Relaxed structures from a DFT study of the reaction N-Si(SiCl3)Cl2* + H → N-Si(SiCl3)Cl* + HCl (ligand's removal by a hydrogen atom; following N-H* + Si2Cl6 → N-Si(SiCl3)Cl2* + HCl; the grafted Si is bonded to one NH of the surface; SiCl3 = trichlorosilyl) on β-Si3N4(0001) with 6.0 NH2 and 6.0 NH per nm²

They can include metastable forms and reference structures, such as a clean host or a free molecule. Learned potentials proposed many of the starting structures, and made any amorphous part.

A slab (Cl4H44N69Si47, net moment 1 μB), relaxed in r2SCAN+rVV10 with the first 60 atoms held:
164
Lattice="13.1581 0 0 -6.5791 11.3953 0 0 0 25" pbc="T T F"
H 10.907 0.976 6
H 6.859 1.361 6
H 1.971 1.461 6
H 4.328 4.775 6
H 0.28 5.159 6
H 8.55 5.26 6
H -2.251 8.573 6
H 6.859 8.958 6
H 1.971 9.058 6
H 4.546 1.866 6.36
H -0.657 2.727 6.36
H 9.269 3.005 6.359
H -2.033 5.664 6.36
H 5.922 6.525 6.36
H 2.689 6.803 6.359
H 4.546 9.463 6.36
H -0.657 10.323 6.36
H -3.89 10.602 6.359
N 8.772 0 7.197
Si 10.487 0.212 7.197
Si 7.731 1.379 7.197
Si 1.52 2.207 7.197
N -0.203 2.392 7.197
N 4.609 2.426 7.197
N 8.752 2.779 7.197
N 2.193 3.798 7.197
Si 3.908 4.011 7.197
Si 1.152 5.177 7.197
Si 8.099 6.006 7.197
N -1.97 6.225 7.197
N 6.376 6.191 7.197
N 2.173 6.577 7.197
N -4.386 7.597 7.197
Si -2.672 7.809 7.197
Si 7.731 8.975 7.197
Si 1.52 9.804 7.197
N -0.203 9.989 7.197
N 4.609 10.023 7.197
N -4.406 10.375 7.197
N 4.386 0 8.649
N 10.985 1.02 8.649
N 1.97 1.372 8.649
N 6.783 1.406 8.649
Si 5.059 1.591 8.649
Si -1.152 2.42 8.649
Si 9.251 3.586 8.649
N -2.193 3.799 8.649
N 4.406 4.818 8.649
N 0.203 5.205 8.649
N 8.549 5.171 8.649
Si -1.52 5.389 8.649
Si 5.427 6.218 8.649
Si 2.672 7.384 8.649
N 4.386 7.597 8.649
N -2.173 8.617 8.649
N 1.97 8.969 8.649
N 6.782 9.003 8.649
Si 5.059 9.188 8.649
Si -1.152 10.017 8.649
Si -3.908 11.183 8.649
Si 10.493 0.201 10.103
Si 7.738 1.391 10.104
Si 1.505 2.208 10.102
N -0.22 2.392 10.094
N 4.62 2.414 10.095
N 8.761 2.792 10.095
N 2.193 3.799 10.129
Si 3.914 3.999 10.101
Si 1.158 5.188 10.102
Si 8.086 6.006 10.102
N -1.961 6.212 10.094
N 6.361 6.19 10.093
N 2.183 6.59 10.095
N -4.386 7.597 10.129
Si -2.666 7.797 10.101
Si 7.739 8.987 10.102
Si 1.504 9.804 10.099
N -0.219 9.989 10.093
N 4.615 10.009 10.096
N -4.4 10.39 10.094
N 2.192 11.394 10.137
Si -1.171 10.009 11.55
N 4.382 0.003 11.645
N 10.987 1.004 11.557
N 1.953 1.38 11.555
N 6.797 1.417 11.56
Si 5.077 1.587 11.557
Si -1.163 2.41 11.557
Si 9.246 3.602 11.558
N -2.193 3.801 11.65
N 4.41 4.803 11.554
N 0.217 5.227 11.558
N 8.532 5.175 11.556
Si -1.505 5.389 11.559
Si 5.421 6.204 11.556
Si 2.675 7.397 11.553
N -2.17 8.602 11.552
N 1.949 8.968 11.557
N 6.796 9.016 11.556
Si 5.079 9.185 11.556
Si -3.916 11.201 11.556
N 4.39 7.597 11.652
N -0.152 2.429 12.933
N 4.571 2.453 12.94
N 8.752 2.724 12.938
N 6.426 6.216 12.936
N -2.016 6.259 12.938
N -0.161 10.031 12.926
N 4.562 10.057 12.935
N -4.411 10.328 12.937
Si 10.481 0.238 13.029
Si 7.718 1.369 13.031
Si 1.541 2.212 13.021
Si 3.904 4.022 13.019
Si 1.143 5.157 13.023
Si 8.121 6.008 13.021
N 2.193 6.521 12.951
Si -2.683 7.831 13.019
Si 7.723 8.963 13.022
Si 1.526 9.823 12.998
N 2.199 3.802 13.177
N -4.387 7.599 13.179
N 2.194 11.393 13.207
H 4.162 1.822 13.628
H 9.505 2.685 13.626
H -0.494 3.101 13.62
H -2.427 5.627 13.625
H 2.995 6.39 13.574
H 6.081 6.887 13.621
H -3.659 10.29 13.625
H -0.509 10.693 13.618
H 4.276 9.428 13.677
H 1.815 7.887 14.223
N 10.921 1.158 14.417
N 6.726 1.289 14.438
N 2.103 1.387 14.429
N 4.334 4.941 14.413
N 0.145 5.096 14.426
N 8.685 5.181 14.427
N -2.25 8.745 14.418
N 1.95 8.892 14.413
N 6.727 8.887 14.431
H 11.901 1.37 14.534
H 1.786 0.44 14.58
H 6.066 2.033 14.607
H 8.375 4.233 14.58
H 5.309 5.146 14.576
H -0.529 5.836 14.558
H -1.269 8.92 14.578
H 6.106 9.656 14.632
H 10.519 0.825 15.283
H 7.204 1.01 15.284
H 2.06 1.93 15.28
H 3.855 4.692 15.266
H 0.635 4.895 15.287
H 8.664 5.721 15.28
H -2.7 8.441 15.27
H 7.202 8.583 15.269
Si 2.058 9.42 16.009
Cl 4.009 9.834 16.647
Cl -0.612 7.311 17.239
Cl 2.426 6.014 17.371
Si 1.367 7.776 17.523
Cl 1.589 8.458 19.434

A slab (Cl4H44N69Si47, net moment 1 μB), relaxed in r2SCAN+rVV10 with the first 60 atoms held:
164
Lattice="13.1581 0 0 -6.5791 11.3953 0 0 0 25" pbc="T T F"
H 10.907 0.976 6
H 6.859 1.361 6
H 1.971 1.461 6
H 4.328 4.775 6
H 0.28 5.159 6
H 8.55 5.26 6
H -2.251 8.573 6
H 6.859 8.958 6
H 1.971 9.058 6
H 4.546 1.866 6.36
H -0.657 2.727 6.36
H 9.269 3.005 6.359
H -2.033 5.664 6.36
H 5.922 6.525 6.36
H 2.689 6.803 6.359
H 4.546 9.463 6.36
H -0.657 10.323 6.36
H -3.89 10.602 6.359
N 8.772 0 7.197
Si 10.487 0.212 7.197
Si 7.731 1.379 7.197
Si 1.52 2.207 7.197
N -0.203 2.392 7.197
N 4.609 2.426 7.197
N 8.752 2.779 7.197
N 2.193 3.798 7.197
Si 3.908 4.011 7.197
Si 1.152 5.177 7.197
Si 8.099 6.006 7.197
N -1.97 6.225 7.197
N 6.376 6.191 7.197
N 2.173 6.577 7.197
N -4.386 7.597 7.197
Si -2.672 7.809 7.197
Si 7.731 8.975 7.197
Si 1.52 9.804 7.197
N -0.203 9.989 7.197
N 4.609 10.023 7.197
N -4.406 10.375 7.197
N 4.386 0 8.649
N 10.985 1.02 8.649
N 1.97 1.372 8.649
N 6.783 1.406 8.649
Si 5.059 1.591 8.649
Si -1.152 2.42 8.649
Si 9.251 3.586 8.649
N -2.193 3.799 8.649
N 4.406 4.818 8.649
N 0.203 5.205 8.649
N 8.549 5.171 8.649
Si -1.52 5.389 8.649
Si 5.427 6.218 8.649
Si 2.672 7.384 8.649
N 4.386 7.597 8.649
N -2.173 8.617 8.649
N 1.97 8.969 8.649
N 6.782 9.003 8.649
Si 5.059 9.188 8.649
Si -1.152 10.017 8.649
Si -3.908 11.183 8.649
Si 10.492 0.201 10.103
Si 7.738 1.391 10.103
Si 1.505 2.208 10.102
N -0.22 2.391 10.096
N 4.619 2.414 10.094
N 8.762 2.791 10.094
N 2.192 3.799 10.129
Si 3.914 3.998 10.101
Si 1.158 5.188 10.102
Si 8.086 6.006 10.102
N -1.96 6.212 10.095
N 6.361 6.19 10.094
N 2.182 6.591 10.095
N -4.385 7.596 10.128
Si -2.665 7.797 10.102
Si 7.74 8.987 10.101
Si 1.503 9.804 10.1
N -0.22 9.988 10.094
N 4.616 10.01 10.095
N -4.4 10.39 10.094
N 2.192 11.393 10.135
N 4.382 0.003 11.643
N 10.986 1.002 11.56
N 1.95 1.379 11.557
N 6.797 1.421 11.558
Si 5.077 1.587 11.556
Si -1.164 2.408 11.559
Si 9.248 3.604 11.555
N -2.191 3.799 11.648
N 4.409 4.801 11.555
N 0.218 5.227 11.559
N 8.532 5.175 11.555
Si -1.504 5.388 11.558
Si 5.42 6.203 11.556
Si 2.674 7.399 11.553
N 4.39 7.597 11.649
N -2.17 8.6 11.555
N 1.944 8.968 11.56
N 6.798 9.014 11.554
Si 5.082 9.183 11.551
Si -1.172 10.008 11.552
Si -3.916 11.201 11.556
N -0.158 2.419 12.94
N 4.567 2.452 12.938
N 8.756 2.726 12.935
N 6.423 6.215 12.938
N -2.016 6.254 12.937
N -0.166 10.034 12.931
N 4.566 10.055 12.928
N -4.409 10.326 12.937
Si 10.478 0.231 13.028
Si 7.72 1.373 13.027
Si 1.537 2.209 13.023
Si 3.9 4.019 13.019
Si 1.143 5.158 13.024
Si 8.119 6.006 13.022
N 2.198 6.519 12.951
Si -2.683 7.826 13.022
Si 7.725 8.961 13.021
Si 1.52 9.826 13.004
N 8.77 0.001 13.198
N 2.194 3.8 13.178
N 8.77 7.596 13.179
H 4.162 1.819 13.627
H 9.5 2.701 13.631
H -0.504 3.084 13.631
H -2.416 5.622 13.629
H 3.005 6.376 13.567
H 6.079 6.888 13.622
H -3.655 10.284 13.623
H -0.514 10.7 13.62
H 4.276 9.413 13.657
H 1.892 7.888 14.184
N 10.915 1.115 14.441
N 6.727 1.305 14.43
N 2.103 1.384 14.43
N 4.325 4.937 14.416
N 0.149 5.105 14.432
N 8.679 5.178 14.429
N -2.247 8.734 14.421
N 1.961 8.896 14.404
N 6.727 8.892 14.429
H 1.795 0.435 14.58
H 11.89 1.319 14.6
H 6.064 2.047 14.596
H 8.354 4.235 14.588
H 5.296 5.161 14.577
H -0.503 5.864 14.571
H -1.27 8.943 14.564
H 6.118 9.672 14.627
H 10.446 0.827 15.289
H 7.182 1.01 15.282
H 2.067 1.925 15.282
H 3.848 4.692 15.271
H 0.651 4.906 15.286
H 8.661 5.723 15.279
H -2.68 8.436 15.283
H 7.198 8.584 15.268
Si 2.412 9.338 15.964
Cl 3.826 7.988 16.678
Cl -0.77 10.566 17.093
Cl -0.256 7.321 17.426
Si 0.665 9.163 17.518
Cl 1.31 9.46 19.432

A slab (Cl4H44N69Si47, net moment 1 μB), relaxed in r2SCAN+rVV10 with the first 60 atoms held:
164
Lattice="13.1581 0 0 -6.5791 11.3953 0 0 0 25" pbc="T T F"
H 10.907 0.976 6
H 6.859 1.361 6
H 1.971 1.461 6
H 4.328 4.775 6
H 0.28 5.159 6
H 8.55 5.26 6
H -2.251 8.573 6
H 6.859 8.958 6
H 1.971 9.058 6
H 4.546 1.866 6.36
H -0.657 2.727 6.36
H 9.269 3.005 6.359
H -2.033 5.664 6.36
H 5.922 6.525 6.36
H 2.689 6.803 6.359
H 4.546 9.463 6.36
H -0.657 10.323 6.36
H -3.89 10.602 6.359
N 8.772 0 7.197
Si 10.487 0.212 7.197
Si 7.731 1.379 7.197
Si 1.52 2.207 7.197
N -0.203 2.392 7.197
N 4.609 2.426 7.197
N 8.752 2.779 7.197
N 2.193 3.798 7.197
Si 3.908 4.011 7.197
Si 1.152 5.177 7.197
Si 8.099 6.006 7.197
N -1.97 6.225 7.197
N 6.376 6.191 7.197
N 2.173 6.577 7.197
N -4.386 7.597 7.197
Si -2.672 7.809 7.197
Si 7.731 8.975 7.197
Si 1.52 9.804 7.197
N -0.203 9.989 7.197
N 4.609 10.023 7.197
N -4.406 10.375 7.197
N 4.386 0 8.649
N 10.985 1.02 8.649
N 1.97 1.372 8.649
N 6.783 1.406 8.649
Si 5.059 1.591 8.649
Si -1.152 2.42 8.649
Si 9.251 3.586 8.649
N -2.193 3.799 8.649
N 4.406 4.818 8.649
N 0.203 5.205 8.649
N 8.549 5.171 8.649
Si -1.52 5.389 8.649
Si 5.427 6.218 8.649
Si 2.672 7.384 8.649
N 4.386 7.597 8.649
N -2.173 8.617 8.649
N 1.97 8.969 8.649
N 6.782 9.003 8.649
Si 5.059 9.188 8.649
Si -1.152 10.017 8.649
Si -3.908 11.183 8.649
Si 10.492 0.202 10.103
Si 7.738 1.391 10.103
Si 1.505 2.208 10.102
N -0.22 2.391 10.096
N 4.618 2.414 10.094
N 8.761 2.791 10.094
N 2.192 3.799 10.129
Si 3.913 3.998 10.1
Si 1.158 5.189 10.103
Si 8.087 6.006 10.102
N -1.961 6.212 10.094
N 6.361 6.19 10.093
N 2.182 6.591 10.096
N -4.385 7.597 10.128
Si -2.664 7.797 10.102
Si 7.74 8.986 10.101
Si 1.504 9.803 10.102
N -0.22 9.987 10.095
N 4.615 10.01 10.095
N -4.4 10.39 10.094
N 2.192 11.393 10.133
N 4.383 0.002 11.644
N 10.985 1.003 11.558
N 1.951 1.379 11.556
N 6.796 1.42 11.555
Si 5.077 1.587 11.555
Si -1.164 2.407 11.559
Si 9.247 3.601 11.557
N -2.192 3.799 11.649
N 4.408 4.803 11.552
N 0.216 5.227 11.558
N 8.533 5.175 11.555
Si -1.506 5.387 11.558
Si 5.42 6.204 11.554
Si 2.673 7.399 11.554
N -2.17 8.601 11.555
N 1.946 8.969 11.565
N 6.797 9.012 11.554
Si 5.08 9.184 11.551
Si -1.17 10.007 11.553
Si -3.915 11.202 11.556
N 4.389 7.597 11.651
N -0.156 2.418 12.938
N 4.563 2.453 12.934
N 8.751 2.725 12.936
N 6.426 6.218 12.934
N -2.018 6.256 12.937
N -0.164 10.031 12.934
N 4.569 10.06 12.927
N -4.41 10.327 12.938
Si 10.477 0.234 13.029
Si 7.715 1.369 13.028
Si 1.538 2.21 13.022
Si 3.9 4.021 13.014
Si 1.138 5.156 13.024
Si 8.121 6.007 13.021
N 2.193 6.519 12.953
Si -2.682 7.829 13.023
Si 7.724 8.962 13.02
Si 1.523 9.83 13.011
N 8.771 0.001 13.191
N 2.195 3.802 13.176
N -4.387 7.599 13.182
H 4.158 1.822 13.624
H 9.498 2.695 13.629
H -0.503 3.082 13.63
H -2.423 5.624 13.627
H 3.002 6.37 13.564
H 6.077 6.882 13.623
H -3.656 10.287 13.624
H -0.514 10.693 13.626
H 4.332 9.428 13.682
H 1.835 7.879 14.157
N 10.913 1.115 14.44
N 6.712 1.296 14.42
N 2.106 1.389 14.43
N 4.335 4.945 14.406
N 0.139 5.095 14.425
N 8.68 5.178 14.427
N -2.247 8.736 14.425
N 1.914 8.879 14.426
N 6.728 8.9 14.435
H 1.797 0.441 14.584
H 11.884 1.33 14.608
H 6.051 2.04 14.582
H 8.362 4.232 14.581
H 5.314 5.139 14.561
H -0.529 5.84 14.564
H -1.267 8.912 14.592
H 6.153 9.705 14.639
H 10.417 0.875 15.287
H 7.163 0.989 15.27
H 2.072 1.933 15.281
H 3.864 4.691 15.262
H 0.628 4.883 15.284
H 8.659 5.719 15.28
H -2.702 8.433 15.275
H 7.219 8.601 15.266
Si 2.535 9.116 15.977
Cl 1.983 10.954 16.803
Cl 2.385 5.701 17.312
Cl -0.453 7.386 17.297
Si 1.584 7.591 17.502
Cl 1.977 8.209 19.408

A slab (Cl4H44N69Si47, net moment 1 μB), relaxed in r2SCAN+rVV10 with the first 60 atoms held:
164
Lattice="13.1581 0 0 -6.5791 11.3953 0 0 0 25" pbc="T T F"
H 10.907 0.976 6
H 6.859 1.361 6
H 1.971 1.461 6
H 4.328 4.775 6
H 0.28 5.159 6
H 8.55 5.26 6
H -2.251 8.573 6
H 6.859 8.958 6
H 1.971 9.058 6
H 4.546 1.866 6.36
H -0.657 2.727 6.36
H 9.269 3.005 6.359
H -2.033 5.664 6.36
H 5.922 6.525 6.36
H 2.689 6.803 6.359
H 4.546 9.463 6.36
H -0.657 10.323 6.36
H -3.89 10.602 6.359
N 8.772 0 7.197
Si 10.487 0.212 7.197
Si 7.731 1.379 7.197
Si 1.52 2.207 7.197
N -0.203 2.392 7.197
N 4.609 2.426 7.197
N 8.752 2.779 7.197
N 2.193 3.798 7.197
Si 3.908 4.011 7.197
Si 1.152 5.177 7.197
Si 8.099 6.006 7.197
N -1.97 6.225 7.197
N 6.376 6.191 7.197
N 2.173 6.577 7.197
N -4.386 7.597 7.197
Si -2.672 7.809 7.197
Si 7.731 8.975 7.197
Si 1.52 9.804 7.197
N -0.203 9.989 7.197
N 4.609 10.023 7.197
N -4.406 10.375 7.197
N 4.386 0 8.649
N 10.985 1.02 8.649
N 1.97 1.372 8.649
N 6.783 1.406 8.649
Si 5.059 1.591 8.649
Si -1.152 2.42 8.649
Si 9.251 3.586 8.649
N -2.193 3.799 8.649
N 4.406 4.818 8.649
N 0.203 5.205 8.649
N 8.549 5.171 8.649
Si -1.52 5.389 8.649
Si 5.427 6.218 8.649
Si 2.672 7.384 8.649
N 4.386 7.597 8.649
N -2.173 8.617 8.649
N 1.97 8.969 8.649
N 6.782 9.003 8.649
Si 5.059 9.188 8.649
Si -1.152 10.017 8.649
Si -3.908 11.183 8.649
Si 10.493 0.201 10.103
Si 7.738 1.391 10.104
Si 1.505 2.208 10.102
N -0.22 2.392 10.094
N 4.62 2.414 10.095
N 8.761 2.792 10.095
N 2.193 3.799 10.129
Si 3.914 3.998 10.101
Si 1.158 5.188 10.102
Si 8.086 6.006 10.102
N -1.961 6.212 10.094
N 6.361 6.19 10.093
N 2.183 6.59 10.095
N -4.386 7.597 10.129
Si -2.666 7.797 10.101
Si 7.739 8.987 10.102
Si 1.504 9.804 10.099
N -0.219 9.989 10.093
N 4.615 10.009 10.096
N -4.4 10.39 10.094
N 2.192 11.394 10.137
Si -1.171 10.009 11.549
N 4.382 0.003 11.644
N 10.987 1.003 11.558
N 1.953 1.38 11.556
N 6.797 1.418 11.56
Si 5.077 1.587 11.557
Si -1.163 2.41 11.557
Si 9.247 3.602 11.558
N -2.192 3.801 11.649
N 4.41 4.803 11.554
N 0.218 5.228 11.558
N 8.532 5.175 11.556
Si -1.505 5.389 11.559
Si 5.421 6.204 11.556
Si 2.675 7.397 11.553
N -2.17 8.602 11.552
N 1.949 8.968 11.557
N 6.796 9.016 11.556
Si 5.079 9.185 11.556
Si -3.916 11.202 11.556
N 4.39 7.597 11.651
N -0.152 2.429 12.933
N 4.57 2.453 12.94
N 8.754 2.724 12.938
N 6.426 6.216 12.936
N -2.016 6.258 12.938
N -0.161 10.033 12.925
N 4.562 10.057 12.934
N -4.411 10.328 12.938
Si 10.482 0.237 13.029
Si 7.719 1.368 13.031
Si 1.541 2.212 13.021
Si 3.904 4.022 13.018
Si 1.142 5.157 13.023
Si 8.121 6.008 13.021
N 2.193 6.522 12.952
Si -2.683 7.831 13.019
Si 7.723 8.963 13.022
Si 1.525 9.823 12.999
N 2.199 3.803 13.177
N -4.387 7.6 13.179
N 2.194 11.393 13.208
H 4.158 1.822 13.627
H 9.506 2.685 13.626
H -0.494 3.1 13.62
H -2.427 5.627 13.625
H 2.997 6.386 13.572
H 6.081 6.888 13.621
H -3.658 10.289 13.624
H -0.509 10.696 13.617
H 4.275 9.427 13.676
H 1.821 7.882 14.206
N 10.921 1.156 14.418
N 6.725 1.29 14.437
N 2.103 1.387 14.429
N 4.335 4.943 14.412
N 0.144 5.096 14.425
N 8.684 5.18 14.427
N -2.249 8.745 14.417
N 1.948 8.886 14.409
N 6.727 8.888 14.431
H 11.901 1.367 14.536
H 1.788 0.44 14.579
H 6.062 2.033 14.599
H 8.375 4.232 14.579
H 5.31 5.147 14.572
H -0.53 5.835 14.56
H -1.268 8.923 14.573
H 6.107 9.658 14.633
H 10.519 0.82 15.283
H 7.204 1.021 15.286
H 2.061 1.93 15.28
H 3.856 4.695 15.265
H 0.633 4.892 15.286
H 8.661 5.72 15.28
H -2.695 8.439 15.271
H 7.204 8.585 15.269
Si 2.046 9.393 16.013
Cl 3.988 9.84 16.655
Cl -0.619 7.285 17.243
Cl 2.406 5.959 17.353
Si 1.365 7.733 17.517
Cl 1.608 8.403 19.429

A slab (Cl4H44N69Si47, net moment 1 μB), relaxed in r2SCAN+rVV10 with the first 60 atoms held:
164
Lattice="13.1581 0 0 -6.5791 11.3953 0 0 0 25" pbc="T T F"
H 10.907 0.976 6
H 6.859 1.361 6
H 1.971 1.461 6
H 4.328 4.775 6
H 0.28 5.159 6
H 8.55 5.26 6
H -2.251 8.573 6
H 6.859 8.958 6
H 1.971 9.058 6
H 4.546 1.866 6.36
H -0.657 2.727 6.36
H 9.268 3.005 6.359
H -2.033 5.664 6.36
H 5.922 6.525 6.36
H 2.69 6.803 6.359
H 4.546 9.463 6.36
H -0.657 10.323 6.36
H -3.89 10.602 6.359
N 8.772 0 7.197
Si 10.487 0.212 7.197
Si 7.731 1.378 7.197
Si 1.52 2.207 7.197
N -0.203 2.392 7.197
N 4.609 2.426 7.197
N 8.752 2.779 7.197
N 2.193 3.798 7.197
Si 3.908 4.011 7.197
Si 1.152 5.177 7.197
Si 8.099 6.006 7.197
N -1.97 6.225 7.197
N 6.376 6.19 7.197
N 2.173 6.577 7.197
N -4.386 7.597 7.197
Si -2.672 7.809 7.197
Si 7.731 8.975 7.197
Si 1.52 9.804 7.197
N -0.203 9.989 7.197
N 4.609 10.023 7.197
N -4.406 10.375 7.197
N 4.386 0 8.649
N 10.985 1.02 8.649
N 1.97 1.372 8.649
N 6.782 1.406 8.649
Si 5.059 1.591 8.649
Si -1.152 2.42 8.649
Si 9.251 3.586 8.649
N -2.193 3.798 8.649
N 4.406 4.818 8.649
N 0.203 5.205 8.649
N 8.549 5.171 8.649
Si -1.52 5.39 8.649
Si 5.427 6.218 8.649
Si 2.672 7.384 8.649
N 4.386 7.597 8.649
N -2.173 8.617 8.649
N 1.97 8.969 8.649
N 6.782 9.003 8.649
Si 5.059 9.188 8.649
Si -1.152 10.017 8.649
Si -3.908 11.183 8.649
Si 10.491 0.202 10.103
Si 7.738 1.391 10.103
Si 1.505 2.208 10.103
N -0.22 2.391 10.096
N 4.618 2.414 10.094
N 8.761 2.791 10.095
N 2.191 3.799 10.129
Si 3.913 3.998 10.1
Si 1.157 5.189 10.103
Si 8.087 6.006 10.102
N -1.961 6.212 10.095
N 6.361 6.19 10.093
N 2.182 6.591 10.096
N -4.385 7.597 10.129
Si -2.665 7.797 10.102
Si 7.74 8.987 10.101
Si 1.504 9.803 10.102
N -0.22 9.987 10.096
N 4.615 10.01 10.096
N -4.4 10.39 10.095
N 2.192 11.393 10.134
N 4.383 0.002 11.645
N 10.985 1.003 11.559
N 1.951 1.38 11.557
N 6.796 1.42 11.556
Si 5.077 1.587 11.556
Si -1.164 2.408 11.559
Si 9.247 3.602 11.557
N -2.192 3.799 11.65
N 4.408 4.803 11.552
N 0.216 5.227 11.558
N 8.532 5.175 11.556
Si -1.506 5.388 11.558
Si 5.42 6.204 11.554
Si 2.673 7.399 11.553
N -2.17 8.601 11.556
N 1.946 8.969 11.565
N 6.797 9.013 11.555
Si 5.08 9.184 11.551
Si -1.17 10.007 11.554
Si -3.915 11.202 11.557
N 4.389 7.597 11.652
N -0.157 2.418 12.939
N 4.564 2.453 12.935
N 8.751 2.725 12.937
N 6.426 6.218 12.934
N -2.019 6.256 12.937
N -0.164 10.03 12.934
N 4.569 10.06 12.927
N -4.41 10.327 12.939
Si 10.478 0.235 13.029
Si 7.715 1.369 13.028
Si 1.538 2.21 13.023
Si 3.9 4.021 13.015
Si 1.138 5.156 13.024
Si 8.121 6.007 13.021
N 2.193 6.519 12.953
Si -2.682 7.829 13.024
Si 7.724 8.962 13.02
Si 1.523 9.831 13.01
N 8.772 0.002 13.192
N 2.194 3.802 13.179
N -4.388 7.599 13.183
H 4.159 1.822 13.625
H 9.498 2.696 13.63
H -0.504 3.083 13.63
H -2.423 5.624 13.627
H 3.003 6.369 13.562
H 6.076 6.882 13.623
H -3.657 10.287 13.625
H -0.514 10.693 13.625
H 4.331 9.428 13.682
H 1.836 7.879 14.154
N 10.914 1.115 14.44
N 6.713 1.296 14.422
N 2.104 1.388 14.431
N 4.338 4.945 14.405
N 0.139 5.098 14.425
N 8.678 5.178 14.428
N -2.247 8.734 14.427
N 1.917 8.879 14.424
N 6.726 8.901 14.435
H 1.796 0.439 14.583
H 11.885 1.329 14.607
H 6.053 2.04 14.585
H 8.361 4.233 14.583
H 5.316 5.139 14.558
H -0.528 5.843 14.563
H -1.266 8.91 14.592
H 6.153 9.707 14.64
H 10.42 0.872 15.287
H 7.165 0.989 15.271
H 2.068 1.931 15.282
H 3.868 4.691 15.262
H 0.628 4.887 15.284
H 8.661 5.719 15.281
H -2.701 8.43 15.277
H 7.218 8.6 15.266
Si 2.543 9.112 15.972
Cl 2.006 10.952 16.803
Cl 2.387 5.691 17.299
Cl -0.437 7.4 17.322
Si 1.603 7.586 17.504
Cl 2.028 8.197 19.406
